Relaxed structures from a DFT study of an adlayer of CH3 on Ni-terminated δ-Ni2Si(100) (axes b < a < c)

They can include metastable forms and reference structures, such as a clean host or a free molecule. Learned potentials proposed many of the starting structures, and made any amorphous part.

A slab (C13H39Ni48Si24), relaxed in rev-vdW-DF2 with the first 32 atoms held:
124
Lattice="10.2355 0 0 -0.551 10.2207 0 0 0 22.5" pbc="T T F"
Ni 0.311 1.679 6
Ni 7.85 4.234 6
Ni 5.154 6.789 6
Ni 2.457 9.344 6
Ni 4.737 0.949 6.646
Ni 2.041 3.504 6.646
Ni 9.58 6.059 6.646
Ni 6.883 8.614 6.646
Si 9.008 0.055 6.872
Si 6.311 2.61 6.872
Si 3.615 5.165 6.872
Si 0.918 7.72 6.872
Si 2.542 1.332 7.232
Si -0.155 3.887 7.232
Si 7.384 6.443 7.232
Si 4.687 8.998 7.232
Ni 8.507 2.226 7.459
Ni 5.81 4.782 7.459
Ni 3.114 7.337 7.459
Ni 0.417 9.892 7.459
Ni 6.777 0.401 8.104
Ni 4.081 2.956 8.104
Ni 1.384 5.511 8.104
Ni 8.923 8.067 8.104
Ni 0.762 2.154 8.508
Ni 8.3 4.709 8.508
Ni 5.604 7.264 8.508
Ni 2.907 9.819 8.508
Ni 9.268 0.329 9.154
Ni 6.571 2.884 9.154
Ni 3.874 5.439 9.154
Ni 1.178 7.994 9.154
Si 4.978 1.213 9.315
Si 7.131 8.878 9.253
Si 9.821 6.34 9.352
Si 8.801 2.528 9.677
Si 2.312 3.817 9.742
Si 0.707 10.189 9.654
Si 6.022 5.06 9.779
Si 3.364 7.564 9.762
Ni 0.043 4.187 9.894
Ni 7.613 6.729 9.937
Ni 4.954 9.27 9.935
Ni 2.799 1.559 10.067
Ni 9.373 8.589 10.541
Ni 7.31 0.829 10.602
Ni 4.59 3.339 10.553
Ni 1.666 6.006 10.555
Ni 7.905 4.388 10.936
Ni 2.583 9.343 11.027
Ni 5.216 6.878 11.079
Ni 6.894 8.671 11.489
Ni 4.958 0.933 11.564
Ni 9.461 6.312 11.597
Si 6.589 2.661 11.748
Ni 1.236 2.941 11.652
Ni 1.008 0.329 11.808
Ni 9.09 2.242 11.87
Si 8.97 0.009 12.005
Si 0.952 7.969 11.979
Ni 3.052 4.463 12.095
Ni 3.036 7.115 12.217
Si 4.584 8.867 12.25
Ni 5.8 4.806 12.276
Si 3.007 1.776 12.428
Si 7.265 6.579 12.363
H 9.671 4.833 12.526
Ni 9.227 8.45 13.056
H 9.935 2.581 13.272
Ni 4.779 2.838 13.256
Ni 7.464 1.277 13.45
C -0.198 5.234 13.529
H 1.212 0.095 13.567
Si 1.461 4.313 13.636
Si 4.101 5.636 13.575
H 9.853 6.374 13.61
C 2.177 0.655 13.724
H 7.601 4.236 13.879
C 9.107 2.114 13.995
C 5.066 9.211 14.048
H 2.35 10.099 13.975
C 6.524 4.236 14.062
H 6.102 9.594 14.078
H 9.34 4.85 14.282
Ni 1.172 6.806 14.269
C 7.269 6.991 14.25
H 6.312 3.206 14.403
H 9.709 1.38 14.54
H 7.432 8.046 14.463
H 4.413 9.98 14.471
H 1.967 1.25 14.616
H 6.26 6.765 14.604
H 3.019 8.383 14.631
H 8.861 2.95 14.657
H 5.025 8.324 14.689
H 7.975 6.398 14.842
H 6.295 4.891 14.9
C 9.25 9.14 14.905
C 4.279 2.262 15.073
H 8.303 9.653 15.087
H 4.228 1.178 15.226
H -0.166 9.814 15.178
H 3.314 2.685 15.338
C 2.207 8.075 15.288
C 7.238 1.277 15.448
C 1.307 3.597 15.407
H 1.279 2.505 15.464
C 4.178 5.687 15.48
H 1.539 8.915 15.501
H 9.289 8.262 15.555
H 6.282 0.802 15.682
H 7.244 2.302 15.842
H 5.03 2.669 15.763
H 0.351 3.952 15.808
H 3.153 5.784 15.844
H 8.047 0.729 15.947
H 4.603 4.757 15.876
H 4.749 6.535 15.883
H 9.789 5.934 16.025
H 2.092 3.944 16.089
C 0.509 6.477 16.111
H 2.615 7.703 16.234
H 1.225 5.86 16.666
H 0.344 7.399 16.677

A slab (C14H42Ni48Si24), relaxed in rev-vdW-DF2 with the first 32 atoms held:
128
Lattice="10.2355 0 0 -0.551 10.2207 0 0 0 22.5" pbc="T T F"
Ni 0.311 1.679 6
Ni 7.85 4.234 6
Ni 5.154 6.789 6
Ni 2.457 9.344 6
Ni 4.737 0.949 6.646
Ni 2.041 3.504 6.646
Ni 9.58 6.059 6.646
Ni 6.883 8.614 6.646
Si 9.008 0.055 6.872
Si 6.311 2.61 6.872
Si 3.615 5.165 6.872
Si 0.918 7.72 6.872
Si 2.542 1.332 7.232
Si -0.155 3.887 7.232
Si 7.384 6.443 7.232
Si 4.687 8.998 7.232
Ni 8.507 2.226 7.459
Ni 5.81 4.782 7.459
Ni 3.114 7.337 7.459
Ni 0.417 9.892 7.459
Ni 6.777 0.401 8.104
Ni 4.081 2.956 8.104
Ni 1.384 5.511 8.104
Ni 8.923 8.067 8.104
Ni 0.762 2.154 8.508
Ni 8.3 4.709 8.508
Ni 5.604 7.264 8.508
Ni 2.907 9.819 8.508
Ni 9.268 0.329 9.154
Ni 6.571 2.884 9.154
Ni 3.874 5.439 9.154
Ni 1.178 7.994 9.154
Si 2.304 3.772 9.353
Si 7.147 8.883 9.353
Si 4.966 1.236 9.518
Si 9.808 6.347 9.517
Si 8.763 2.476 9.762
Ni 0.098 4.145 9.808
Si 6.055 5.083 9.793
Si 3.37 7.586 9.762
Ni 4.94 9.255 9.808
Si 0.662 10.193 9.793
Ni 2.765 1.638 9.992
Ni 7.607 6.748 9.992
Ni 7.155 0.795 10.528
Ni 1.762 5.905 10.528
Ni 4.504 3.478 10.637
Ni 9.346 8.588 10.637
Ni 7.967 4.376 10.878
Ni 2.574 9.486 10.878
Ni 0.38 1.798 11.013
Ni 5.222 6.909 11.013
Ni 2.187 3.572 11.586
Ni 7.029 8.682 11.585
Ni 4.506 1.126 11.808
Ni 9.348 6.236 11.808
Si 6.24 2.581 11.879
Si 0.847 7.691 11.878
Ni 8.467 2.271 12.076
Ni 3.074 7.382 12.076
Si 9.095 0.074 12.226
Ni -0.07 3.954 12.179
Ni 6.057 4.84 12.23
Si 3.702 5.185 12.227
Ni 4.773 9.064 12.179
Ni 0.664 9.95 12.23
Ni 6.749 0.6 12.927
Ni 1.356 5.71 12.927
Si 8.215 4.415 13.143
Si 2.822 9.526 13.143
C 4.592 4.948 13.942
C 9.434 10.057 13.941
H 5.733 4.971 13.995
H 0.34 10.079 13.994
H 4.292 4.005 14.414
H 9.134 9.113 14.411
H 9.7 0.699 14.561
H 4.307 5.811 14.562
C 6.405 1.024 14.785
H 1.794 3.412 14.82
C 1.013 6.136 14.785
H 6.644 8.523 14.823
H 5.675 1.834 14.937
H 3.118 2.236 14.895
H 0.283 6.946 14.936
H 7.964 7.343 14.893
C 8.17 4.258 15.035
C 2.777 9.37 15.035
H 7.376 1.322 15.216
H 1.983 6.434 15.215
H 6.037 0.112 15.278
H 1.462 1.733 15.279
H 8.973 3.574 15.35
H 0.645 5.224 15.278
H 6.309 6.846 15.289
C 2.186 2.555 15.391
H 7.207 3.852 15.379
C 7.037 7.667 15.394
H 3.582 8.689 15.351
H 1.815 8.962 15.379
H 3.492 0.125 15.512
H 8.336 5.232 15.513
H 8.611 0.22 16.95
H 4.587 4.218 17.022
H 3.193 5.326 16.959
H 9.452 9.329 17.008
Si 2.43 2.952 17.219
Si 7.293 8.068 17.219
C 3.59 4.421 17.446
C 8.457 9.535 17.436
H 0.296 4.231 17.509
H 5.163 9.352 17.516
H 4.175 1.218 17.69
H 9.038 6.334 17.685
H 0.053 2.501 17.846
H 4.919 7.624 17.862
H 2.545 0.563 17.976
C 0.751 3.344 17.975
H 7.409 5.68 17.98
C 5.619 8.466 17.984
C 3.176 1.458 18.09
C 8.041 6.575 18.09
H 3.723 4.647 18.516
H 8.597 9.763 18.505
H 0.834 3.544 19.055
H 5.709 8.671 19.062
H 3.291 1.65 19.169
H 8.161 6.769 19.167
